Relaxed structures from a DFT study of the Σ21 (541)[-111] symmetric tilt grain boundary in bcc W

They can include metastable forms and reference structures, such as a clean host or a free molecule. Learned potentials proposed many of the starting structures, and made any amorphous part.

One form of the boundary (W50), relaxed in r2SCAN:
{"group": "P2_1/c", "cell": {"a": 2.744, "b": 24.885, "c": 12.171, "beta": 103.03}, "sites": [["W", "2c", 0, 0, 0.5], ["W", "4e", 0.0568, 0.2217, 0.8446], ["W", "4e", 0.0979, 0.0373, 0.9286], ["W", "4e", 0.1056, 0.6805, 0.0654], ["W", "4e", 0.143, 0.636, 0.5047], ["W", "4e", 0.1857, 0.0821, 0.3569], ["W", "4e", 0.2767, 0.5954, 0.9293], ["W", "4e", 0.2833, 0.1141, 0.7877], ["W", "4e", 0.3503, 0.5621, 0.3561], ["W", "4e", 0.3554, 0.7296, 0.4448], ["W", "4e", 0.3871, 0.1641, 0.218], ["W", "4e", 0.4392, 0.1881, 0.6513], ["W", "4e", 0.4549, 0.5166, 0.7861]]}

One form of the boundary (W52), relaxed in r2SCAN:
{"group": "P2_1", "cell": {"a": 2.744, "b": 26.012, "c": 11.857, "beta": 90.0}, "sites": [["W", "2a", 0.0165, 0.6358, 0.9302], ["W", "2a", 0.0423, 0.3053, 0.083], ["W", "2a", 0.0553, 0.472, 0.0096], ["W", "2a", 0.0596, 0.4114, 0.3665], ["W", "2a", 0.0606, 0.3598, 0.7199], ["W", "2a", 0.0618, 0.527, 0.651], ["W", "2a", 0.0751, 0.2338, 0.4361], ["W", "2a", 0.0769, 0.5819, 0.2971], ["W", "2a", 0.2175, 0.7646, 0.3426], ["W", "2a", 0.2407, 0.1008, 0.4868], ["W", "2a", 0.265, 0.1599, 0.8359], ["W", "2a", 0.2694, 0.9318, 0.4222], ["W", "2a", 0.2717, 0.9885, 0.7752], ["W", "2a", 0.2752, 0.8153, 0.7035], ["W", "2a", 0.2835, 0.8796, 0.0622], ["W", "2a", 0.2879, 0.0462, 0.1372], ["W", "2a", 0.3169, 0.7207, 0.0049], ["W", "2a", 0.3551, 0.2207, 0.213], ["W", "2a", 0.3636, 0.6261, 0.7157], ["W", "2a", 0.3711, 0.2887, 0.8612], ["W", "2a", 0.3878, 0.4528, 0.7935], ["W", "2a", 0.3883, 0.5653, 0.083], ["W", "2a", 0.3887, 0.3959, 0.1543], ["W", "2a", 0.399, 0.5066, 0.4372], ["W", "2a", 0.4048, 0.3341, 0.5068], ["W", "2a", 0.4607, 0.6723, 0.3843]]}

One form of the boundary (W52), relaxed in r2SCAN:
{"group": "P2_1", "cell": {"a": 2.744, "b": 26.011, "c": 11.857, "beta": 90.0}, "sites": [["W", "2a", 0.0391, 0.2328, 0.1155], ["W", "2a", 0.0948, 0.571, 0.993], ["W", "2a", 0.1009, 0.3986, 0.0627], ["W", "2a", 0.1111, 0.5092, 0.3455], ["W", "2a", 0.1116, 0.3398, 0.4169], ["W", "2a", 0.112, 0.4523, 0.7064], ["W", "2a", 0.1286, 0.6164, 0.6387], ["W", "2a", 0.1364, 0.279, 0.7842], ["W", "2a", 0.1445, 0.6844, 0.2869], ["W", "2a", 0.1834, 0.1845, 0.4953], ["W", "2a", 0.2122, 0.8589, 0.3629], ["W", "2a", 0.2168, 0.0255, 0.438], ["W", "2a", 0.225, 0.0898, 0.7966], ["W", "2a", 0.2284, 0.9165, 0.7249], ["W", "2a", 0.2308, 0.9733, 0.078], ["W", "2a", 0.2351, 0.7451, 0.6643], ["W", "2a", 0.2593, 0.8044, 0.0133], ["W", "2a", 0.2829, 0.1406, 0.1577], ["W", "2a", 0.423, 0.3232, 0.2028], ["W", "2a", 0.4244, 0.6713, 0.0638], ["W", "2a", 0.4381, 0.3782, 0.8489], ["W", "2a", 0.4391, 0.5454, 0.7799], ["W", "2a", 0.4401, 0.4938, 0.1333], ["W", "2a", 0.4446, 0.4331, 0.4902], ["W", "2a", 0.4574, 0.5998, 0.4169], ["W", "2a", 0.4837, 0.2694, 0.5698]]}

The cleaved cell (W50), relaxed in r2SCAN:
50
Lattice="2.7444 0 0 0 11.8573 0 0 0 37.8854" pbc="T T F"
W 1.97 9.628 7.031
W 0.178 7.159 7.454
W 1.144 4.675 7.906
W 2.039 2.145 8.383
W 0.238 11.464 8.745
W 1.141 8.885 9.308
W 2.046 6.344 9.811
W 0.222 3.818 10.278
W 1.161 1.281 10.726
W 2.072 10.598 11.214
W 0.227 8.035 11.779
W 1.133 5.507 12.282
W 2.043 2.982 12.707
W 0.219 0.43 13.161
W 1.152 9.731 13.664
W 2.076 7.186 14.253
W 0.221 4.672 14.747
W 1.103 2.142 15.095
W 2.047 11.409 15.568
W 0.313 8.945 16.108
W 1.15 6.304 16.793
W 1.943 3.745 17.213
W 0.105 1.173 17.396
W 1.268 10.736 18.243
W 2.308 8.231 18.438
W 0.935 2.302 19.448
W 2.641 4.807 19.643
W 1.477 7.102 20.489
W 0.57 9.674 20.673
W 2.522 0.375 21.093
W 1.685 3.016 21.777
W 0.675 5.48 22.317
W 2.475 8.071 22.79
W 1.593 10.6 23.138
W 0.703 1.258 23.632
W 2.525 3.803 24.222
W 1.592 6.359 24.724
W 0.671 8.911 25.179
W 2.505 11.436 25.603
W 1.599 2.106 26.107
W 0.7 4.669 26.671
W 2.533 7.209 27.16
W 1.594 9.746 27.608
W 0.674 0.415 28.075
W 2.513 2.956 28.578
W 1.61 5.535 29.14
W 0.667 8.074 29.503
W 2.517 10.604 29.98
W 1.55 1.231 30.431
W 0.598 3.699 30.854

The cleaved cell (W50), relaxed in r2SCAN:
50
Lattice="2.7444 0 0 0 11.8573 0 0 0 37.8854" pbc="T T F"
W 0.15 2.92 7.03
W 1.103 0.44 7.439
W 2.079 9.804 7.9
W 0.231 7.271 8.401
W 1.166 4.743 8.765
W 2.067 2.174 9.3
W 0.231 11.481 9.784
W 1.157 8.937 10.276
W 2.093 6.404 10.76
W 0.253 3.89 11.239
W 1.146 1.336 11.749
W 2.061 10.632 12.229
W 0.245 8.08 12.734
W 1.155 5.561 13.243
W 2.054 3.047 13.687
W 0.233 0.488 14.151
W 1.174 9.779 14.644
W 2.091 7.238 15.227
W 0.232 4.728 15.728
W 1.113 2.198 16.071
W 2.056 11.449 16.551
W 0.325 8.989 17.091
W 1.164 6.36 17.783
W 1.958 3.794 18.196
W 0.114 1.223 18.36
W 1.298 10.8 19.246
W 2.321 8.3 19.418
W 0.944 2.304 20.433
W 2.655 4.806 20.637
W 1.493 7.113 21.443
W 0.599 9.696 21.673
W 2.554 0.4 22.095
W 1.703 3.022 22.763
W 0.7 5.492 23.284
W 2.496 8.08 23.755
W 1.604 10.611 24.13
W 0.723 1.262 24.63
W 2.549 3.804 25.207
W 1.607 6.368 25.684
W 0.692 8.929 26.137
W 2.555 11.463 26.625
W 1.653 2.118 27.134
W 0.71 4.66 27.639
W 2.526 7.209 28.114
W 1.621 9.757 28.582
W 0.718 0.457 29.115
W 2.53 2.986 29.499
W 1.634 5.528 30.011
W 0.656 8.028 30.454
W 2.453 10.508 30.856
